Relaxed structures from a DFT study of thiophene adsorbed on β-Si3N4(0001) with 6.0 F and 6.0 NH per nm²

They can include metastable forms and reference structures, such as a clean host or a free molecule. Learned potentials proposed many of the starting structures, and made any amorphous part.

A slab (C4F9H31N60SSi45), relaxed in r2SCAN+rVV10 with the first 60 atoms held:
150
Lattice="13.1581 0 0 -6.5791 11.3953 0 0 0 29" pbc="T T F"
H 10.907 0.976 5
H 6.859 1.361 5
H 1.971 1.461 5
H 4.328 4.775 5
H 0.28 5.159 5
H 8.55 5.26 5
H -2.251 8.573 5
H 6.859 8.957 5
H 1.971 9.058 5
H 4.546 1.866 5.36
H -0.657 2.727 5.36
H 9.268 3.005 5.359
H -2.033 5.664 5.36
H 5.922 6.525 5.36
H 2.689 6.803 5.359
H 4.546 9.463 5.36
H -0.657 10.323 5.36
H -3.89 10.602 5.359
N 8.772 0 6.197
Si 10.487 0.212 6.197
Si 7.731 1.379 6.197
Si 1.52 2.207 6.197
N -0.203 2.392 6.197
N 4.609 2.426 6.197
N 8.752 2.779 6.197
N 2.193 3.798 6.197
Si 3.908 4.011 6.197
Si 1.152 5.177 6.197
Si 8.099 6.006 6.197
N -1.97 6.225 6.197
N 6.376 6.191 6.197
N 2.173 6.577 6.197
N -4.386 7.597 6.197
Si -2.672 7.809 6.197
Si 7.731 8.975 6.197
Si 1.52 9.804 6.197
N -0.203 9.989 6.197
N 4.609 10.023 6.197
N -4.406 10.375 6.197
N 4.386 0 7.649
N 10.985 1.02 7.649
N 1.97 1.372 7.649
N 6.782 1.406 7.649
Si 5.059 1.591 7.649
Si -1.152 2.42 7.649
Si 9.251 3.586 7.649
N -2.193 3.799 7.649
N 4.406 4.818 7.649
N 0.203 5.205 7.649
N 8.549 5.171 7.649
Si -1.52 5.389 7.649
Si 5.427 6.218 7.649
Si 2.672 7.384 7.649
N 4.386 7.597 7.649
N -2.173 8.617 7.649
N 1.97 8.969 7.649
N 6.782 9.003 7.649
Si 5.059 9.188 7.649
Si -1.152 10.017 7.649
Si -3.908 11.183 7.649
N 8.771 0 9.105
Si 10.487 0.201 9.092
Si 7.737 1.386 9.093
Si 1.51 2.211 9.091
N -0.218 2.387 9.102
N 4.623 2.416 9.104
N 8.755 2.795 9.103
N 2.194 3.799 9.104
Si 3.911 3.999 9.094
Si 1.161 5.184 9.092
Si 8.088 6.011 9.092
N -1.958 6.215 9.103
N 6.36 6.185 9.105
N 2.178 6.592 9.105
N -4.386 7.598 9.105
Si -2.669 7.8 9.093
Si 7.739 8.983 9.093
Si 1.508 9.807 9.093
N -0.219 9.983 9.104
N 4.621 10.012 9.105
N -4.403 10.391 9.105
N 10.95 1.027 10.536
N 1.992 1.398 10.534
N 6.793 1.379 10.54
N 4.375 4.82 10.542
N 0.215 5.171 10.535
N 8.573 5.198 10.536
N -2.206 8.623 10.539
N 1.992 8.995 10.538
N 6.794 8.969 10.539
Si 5.075 1.588 10.573
Si -1.165 2.406 10.566
Si 9.246 3.605 10.566
Si -1.501 5.385 10.566
Si 5.416 6.202 10.572
Si 2.664 7.401 10.572
Si 5.077 9.185 10.571
Si -1.162 10.004 10.571
Si -3.914 11.199 10.572
N 4.386 0 10.667
N -2.193 3.799 10.664
N 4.386 7.596 10.675
N -0.147 2.359 11.94
N 8.698 2.748 11.942
N 6.438 6.152 11.947
N -1.972 6.29 11.94
N 2.107 6.542 11.946
N -0.143 9.958 11.946
N 4.612 10.097 11.946
N -4.464 10.342 11.949
Si 10.464 0.23 11.981
Si 7.733 1.359 11.982
Si 1.539 2.219 11.976
N 4.599 2.487 11.951
Si 3.884 4.02 11.986
Si 1.147 5.149 11.981
Si 8.125 6.018 11.981
Si -2.692 7.82 11.98
Si 7.731 8.953 11.983
Si 1.542 9.818 11.982
N 8.772 0.003 12.135
N 2.19 3.798 12.135
N -4.385 7.598 12.136
H 4.528 1.927 12.796
H -0.612 2.591 12.809
H 9.14 3.032 12.807
H -1.934 5.77 12.808
H 5.972 6.394 12.812
H 2.544 6.829 12.813
H 4.63 9.571 12.811
H -0.606 10.25 12.8
H -4.042 10.646 12.821
F 2.023 1.394 13.245
F 10.926 1.071 13.256
F 6.795 1.363 13.271
F 4.345 4.862 13.261
F 0.188 5.129 13.256
F 8.622 5.199 13.257
F -2.22 8.629 13.27
F 6.776 8.93 13.262
F 2.047 8.999 13.254
S -1.91 11.217 14.849
H -3.682 9.599 15.276
H 5.13 2.162 15.355
C -3.405 10.629 15.439
C 4.391 1.386 15.485
C 2.492 0.211 16.11
C 3.19 1.444 16.137
H 1.523 0.052 16.562
H 2.817 2.342 16.611

A slab (C4F9H31N60SSi45), relaxed in r2SCAN+rVV10 with the first 60 atoms held:
150
Lattice="13.1581 0 0 -6.5791 11.3953 0 0 0 29" pbc="T T F"
H 10.907 0.976 5
H 6.859 1.361 5
H 1.971 1.461 5
H 4.328 4.775 5
H 0.28 5.159 5
H 8.55 5.26 5
H -2.251 8.573 5
H 6.859 8.957 5
H 1.971 9.058 5
H 4.546 1.866 5.36
H -0.657 2.727 5.36
H 9.268 3.005 5.359
H -2.033 5.664 5.36
H 5.922 6.525 5.36
H 2.689 6.803 5.359
H 4.546 9.463 5.36
H -0.657 10.323 5.36
H -3.89 10.602 5.359
N 8.772 0 6.197
Si 10.487 0.212 6.197
Si 7.731 1.379 6.197
Si 1.52 2.207 6.197
N -0.203 2.392 6.197
N 4.609 2.426 6.197
N 8.752 2.779 6.197
N 2.193 3.798 6.197
Si 3.908 4.011 6.197
Si 1.152 5.177 6.197
Si 8.099 6.006 6.197
N -1.97 6.225 6.197
N 6.376 6.191 6.197
N 2.173 6.577 6.197
N -4.386 7.597 6.197
Si -2.672 7.809 6.197
Si 7.731 8.975 6.197
Si 1.52 9.804 6.197
N -0.203 9.989 6.197
N 4.609 10.023 6.197
N -4.406 10.375 6.197
N 4.386 0 7.649
N 10.985 1.02 7.649
N 1.97 1.372 7.649
N 6.782 1.406 7.649
Si 5.059 1.591 7.649
Si -1.152 2.42 7.649
Si 9.251 3.586 7.649
N -2.193 3.799 7.649
N 4.406 4.818 7.649
N 0.203 5.205 7.649
N 8.549 5.171 7.649
Si -1.52 5.389 7.649
Si 5.427 6.218 7.649
Si 2.672 7.384 7.649
N 4.386 7.597 7.649
N -2.173 8.617 7.649
N 1.97 8.969 7.649
N 6.782 9.003 7.649
Si 5.059 9.188 7.649
Si -1.152 10.017 7.649
Si -3.908 11.183 7.649
N 8.772 0 9.104
Si 10.489 0.202 9.093
Si 7.74 1.386 9.092
Si 1.509 2.211 9.092
N -0.219 2.387 9.105
N 4.622 2.416 9.104
N 8.755 2.795 9.105
N 2.193 3.799 9.104
Si 3.91 4.001 9.093
Si 1.159 5.184 9.092
Si 8.087 6.009 9.094
N -1.959 6.213 9.105
N 6.359 6.184 9.105
N 2.176 6.592 9.103
N -4.386 7.596 9.104
Si -2.67 7.798 9.092
Si 7.739 8.982 9.09
Si 1.51 9.808 9.092
N -0.218 9.983 9.103
N 4.621 10.012 9.105
N -4.402 10.39 9.102
N 10.949 1.026 10.539
N 1.995 1.398 10.535
N 6.795 1.371 10.537
N 4.374 4.824 10.539
N 0.213 5.17 10.537
N 8.565 5.196 10.542
N -2.208 8.624 10.536
N 1.994 8.995 10.536
N 6.794 8.971 10.532
Si 5.079 1.587 10.568
Si -1.164 2.405 10.571
Si 9.241 3.603 10.573
Si -1.503 5.387 10.571
Si 5.417 6.206 10.574
Si 2.666 7.401 10.567
Si 5.077 9.185 10.573
Si -1.162 10.002 10.569
Si -3.911 11.2 10.567
N 4.388 -0.001 10.668
N 10.963 3.799 10.674
N 4.386 7.597 10.669
N -0.142 2.352 11.945
N 4.611 2.494 11.944
N 8.687 2.743 11.948
N -1.967 6.298 11.946
N 2.111 6.54 11.94
N -0.142 9.951 11.943
N -4.462 10.341 11.94
Si 10.467 0.223 11.984
Si 7.728 1.348 11.982
Si 1.545 2.216 11.98
Si 3.887 4.022 11.98
Si 1.149 5.148 11.98
Si 8.117 6.021 11.987
N 6.431 6.166 11.953
Si -2.694 7.827 11.982
Si 7.731 8.952 11.974
Si 1.545 9.813 11.981
N 4.61 10.09 11.95
N 2.193 3.796 12.132
N -4.386 7.598 12.135
N 2.194 11.393 12.138
H 4.634 1.968 12.809
H -0.607 2.59 12.812
H 9.132 3.024 12.812
H -1.945 5.774 12.812
H 5.98 6.489 12.806
H 2.565 6.826 12.799
H 4.665 9.575 12.824
H -0.61 10.183 12.811
H -4.025 10.624 12.808
F 6.766 8.948 13.235
F 10.926 1.065 13.26
F 6.769 1.327 13.257
F 2.043 1.398 13.255
F 4.346 4.846 13.265
F 0.194 5.128 13.256
F 8.616 5.2 13.261
F -2.232 8.668 13.255
F 2.028 8.991 13.259
H 3.555 6.939 14.678
C 4.406 7.44 15.119
H 5.817 5.749 15.277
C 5.572 6.788 15.429
H 3.595 9.485 15.354
C 4.423 8.804 15.501
C 5.601 9.162 16.099
S 6.68 7.841 16.194
H 5.893 10.129 16.477

A slab (C4F9H31N60SSi45), relaxed in r2SCAN+rVV10 with the first 60 atoms held:
150
Lattice="13.1581 0 0 -6.5791 11.3953 0 0 0 29" pbc="T T F"
H 10.907 0.976 5
H 6.859 1.361 5
H 1.971 1.461 5
H 4.328 4.775 5
H 0.28 5.159 5
H 8.55 5.26 5
H -2.251 8.573 5
H 6.859 8.957 5
H 1.971 9.058 5
H 4.546 1.866 5.36
H -0.657 2.727 5.36
H 9.268 3.005 5.359
H -2.033 5.664 5.36
H 5.922 6.525 5.36
H 2.689 6.803 5.359
H 4.546 9.463 5.36
H -0.657 10.323 5.36
H -3.89 10.602 5.359
N 8.772 0 6.197
Si 10.487 0.212 6.197
Si 7.731 1.379 6.197
Si 1.52 2.207 6.197
N -0.203 2.392 6.197
N 4.609 2.426 6.197
N 8.752 2.779 6.197
N 2.193 3.798 6.197
Si 3.908 4.011 6.197
Si 1.152 5.177 6.197
Si 8.099 6.006 6.197
N -1.97 6.225 6.197
N 6.376 6.191 6.197
N 2.173 6.577 6.197
N -4.386 7.597 6.197
Si -2.672 7.809 6.197
Si 7.731 8.975 6.197
Si 1.52 9.804 6.197
N -0.203 9.989 6.197
N 4.609 10.023 6.197
N -4.406 10.375 6.197
N 4.386 0 7.649
N 10.985 1.02 7.649
N 1.97 1.372 7.649
N 6.782 1.406 7.649
Si 5.059 1.591 7.649
Si -1.152 2.42 7.649
Si 9.251 3.586 7.649
N -2.193 3.799 7.649
N 4.406 4.818 7.649
N 0.203 5.205 7.649
N 8.549 5.171 7.649
Si -1.52 5.389 7.649
Si 5.427 6.218 7.649
Si 2.672 7.384 7.649
N 4.386 7.597 7.649
N -2.173 8.617 7.649
N 1.97 8.969 7.649
N 6.782 9.003 7.649
Si 5.059 9.188 7.649
Si -1.152 10.017 7.649
Si -3.908 11.183 7.649
N 8.772 0 9.104
Si 10.488 0.202 9.092
Si 7.739 1.385 9.092
Si 1.509 2.21 9.093
N -0.219 2.386 9.104
N 4.621 2.417 9.102
N 8.754 2.794 9.103
N 2.193 3.798 9.104
Si 3.909 4.001 9.092
Si 1.16 5.184 9.092
Si 8.089 6.01 9.092
N -1.959 6.213 9.103
N 6.36 6.186 9.105
N 2.177 6.593 9.105
N -4.387 7.598 9.104
Si -2.67 7.799 9.091
Si 7.739 8.984 9.094
Si 1.509 9.808 9.093
N -0.218 9.984 9.105
N 4.622 10.013 9.105
N -4.404 10.393 9.105
N 10.948 1.027 10.537
N 1.991 1.397 10.538
N 6.792 1.373 10.536
N 4.371 4.827 10.536
N 0.213 5.17 10.535
N 8.572 5.197 10.536
N -2.207 8.623 10.532
N 1.995 8.997 10.538
N 6.796 8.976 10.542
Si 5.076 1.587 10.566
Si -1.165 2.405 10.569
Si 9.243 3.602 10.569
Si -1.504 5.384 10.567
Si 5.417 6.206 10.571
Si 2.665 7.403 10.571
Si 5.078 9.188 10.573
Si -1.162 10.002 10.573
Si -3.913 11.198 10.574
N 4.386 0 10.67
N 10.964 3.796 10.669
N 4.387 7.599 10.674
N -0.145 2.355 11.945
N 4.606 2.499 11.939
N 8.688 2.744 11.944
N 6.438 6.151 11.946
N -1.971 6.291 11.94
N 2.108 6.543 11.945
N -0.144 9.953 11.947
N 4.611 10.098 11.948
Si 10.461 0.231 11.982
Si 7.725 1.352 11.982
Si 1.541 2.22 11.98
Si 3.883 4.029 11.979
Si 1.146 5.151 11.98
Si 8.125 6.017 11.981
Si -2.692 7.822 11.974
Si 7.734 8.953 11.986
Si 1.54 9.815 11.984
N -4.456 10.34 11.954
N 8.769 0.001 12.138
N 2.191 3.8 12.132
N -4.385 7.596 12.135
H 4.61 1.955 12.792
H -0.612 2.597 12.809
H 9.129 3.028 12.81
H -1.946 5.77 12.808
H 5.973 6.4 12.81
H 2.545 6.83 12.812
H 4.63 9.572 12.812
H -0.609 10.174 12.823
H -3.952 10.571 12.806
F -2.218 8.659 13.238
F 10.922 1.074 13.255
F 6.767 1.347 13.258
F 2.034 1.411 13.263
F 4.344 4.865 13.256
F 0.189 5.129 13.255
F 8.623 5.197 13.256
F 6.774 8.928 13.261
F 2.044 8.995 13.256
H 4.312 1.076 14.716
C 4.264 0.083 15.131
H -4.437 11.12 15.318
C -3.43 10.761 15.479
S -0.881 10.645 15.553
C -3.107 9.522 16.087
C -1.759 9.325 16.193
H -3.842 8.803 16.424
H -1.235 8.469 16.588

A slab (C4F9H31N60SSi45), relaxed in r2SCAN+rVV10 with the first 60 atoms held:
150
Lattice="13.1581 0 0 -6.5791 11.3953 0 0 0 29" pbc="T T F"
H 10.907 0.976 5
H 6.859 1.361 5
H 1.971 1.461 5
H 4.328 4.775 5
H 0.28 5.159 5
H 8.55 5.26 5
H -2.251 8.573 5
H 6.859 8.957 5
H 1.971 9.058 5
H 4.546 1.866 5.36
H -0.657 2.727 5.36
H 9.268 3.005 5.359
H -2.033 5.664 5.36
H 5.922 6.525 5.36
H 2.689 6.803 5.359
H 4.546 9.463 5.36
H -0.657 10.323 5.36
H -3.89 10.602 5.359
N 8.772 0 6.197
Si 10.487 0.212 6.197
Si 7.731 1.379 6.197
Si 1.52 2.207 6.197
N -0.203 2.392 6.197
N 4.609 2.426 6.197
N 8.752 2.779 6.197
N 2.193 3.798 6.197
Si 3.908 4.011 6.197
Si 1.152 5.177 6.197
Si 8.099 6.006 6.197
N -1.97 6.225 6.197
N 6.376 6.191 6.197
N 2.173 6.577 6.197
N -4.386 7.597 6.197
Si -2.672 7.809 6.197
Si 7.731 8.975 6.197
Si 1.52 9.804 6.197
N -0.203 9.989 6.197
N 4.609 10.023 6.197
N -4.406 10.375 6.197
N 4.386 0 7.649
N 10.985 1.02 7.649
N 1.97 1.372 7.649
N 6.782 1.406 7.649
Si 5.059 1.591 7.649
Si -1.152 2.42 7.649
Si 9.251 3.586 7.649
N -2.193 3.799 7.649
N 4.406 4.818 7.649
N 0.203 5.205 7.649
N 8.549 5.171 7.649
Si -1.52 5.389 7.649
Si 5.427 6.218 7.649
Si 2.672 7.384 7.649
N 4.386 7.597 7.649
N -2.173 8.617 7.649
N 1.97 8.969 7.649
N 6.782 9.003 7.649
Si 5.059 9.188 7.649
Si -1.152 10.017 7.649
Si -3.908 11.183 7.649
N 8.772 -0.001 9.104
Si 10.488 0.202 9.092
Si 7.739 1.385 9.09
Si 1.51 2.211 9.092
N -0.218 2.386 9.104
N 4.621 2.416 9.105
N 8.757 2.793 9.102
N 2.193 3.798 9.104
Si 3.91 4 9.094
Si 1.161 5.184 9.092
Si 8.089 6.01 9.092
N -1.957 6.214 9.104
N 6.36 6.185 9.105
N 2.176 6.593 9.105
N -4.386 7.597 9.104
Si -2.668 7.799 9.093
Si 7.739 8.982 9.092
Si 1.508 9.807 9.094
N -0.22 9.982 9.105
N 4.621 10.012 9.105
N -4.404 10.39 9.102
N 10.951 1.026 10.537
N 1.994 1.398 10.537
N 6.794 1.374 10.532
N 4.369 4.826 10.538
N 0.216 5.169 10.537
N 8.575 5.196 10.535
N -2.205 8.623 10.538
N 1.987 8.994 10.542
N 6.792 8.968 10.536
Si 5.077 1.589 10.573
Si -1.161 2.404 10.57
Si 9.248 3.602 10.567
Si -1.5 5.385 10.568
Si 5.414 6.203 10.571
Si 2.662 7.401 10.573
Si 5.076 9.185 10.571
Si -1.162 10.004 10.574
Si -3.912 11.199 10.566
N 4.386 0 10.67
N -2.19 3.797 10.669
N 4.384 7.597 10.674
N -0.14 2.352 11.945
N 4.611 2.495 11.948
N 8.696 2.744 11.94
N 6.437 6.15 11.945
N -1.968 6.293 11.944
N 2.108 6.541 11.948
N 4.612 10.096 11.946
N -4.468 10.337 11.939
Si 10.464 0.229 11.982
Si 7.731 1.354 11.974
Si 1.547 2.215 11.983
Si 3.888 4.023 11.985
Si 1.149 5.146 11.982
Si 8.124 6.014 11.98
Si -2.693 7.82 11.979
Si 7.728 8.945 11.979
Si 1.538 9.818 11.986
N -0.148 9.963 11.954
N 8.772 0.001 12.135
N 2.194 3.795 12.137
N 8.772 7.594 12.132
H 4.656 1.982 12.823
H -0.607 2.59 12.811
H 9.134 3.027 12.807
H -1.942 5.769 12.809
H 5.971 6.381 12.813
H 2.554 6.82 12.812
H 4.632 9.57 12.811
H -0.599 10.281 12.807
H -4.01 10.621 12.796
F 6.769 1.349 13.237
F 10.925 1.07 13.256
F 2.035 1.39 13.258
F 4.347 4.869 13.257
F 0.188 5.124 13.256
F 8.621 5.196 13.256
F -2.237 8.647 13.263
F 6.774 8.927 13.257
F 2.039 8.999 13.261
H -2.999 10.707 14.714
C -2.11 11.154 15.127
H -0.731 9.496 15.246
C -0.924 10.543 15.438
S 4.474 1.405 15.595
C 6.573 0.033 16.057
C 6.067 1.293 16.207
H 0.989 11.145 16.37
H 6.549 2.164 16.621
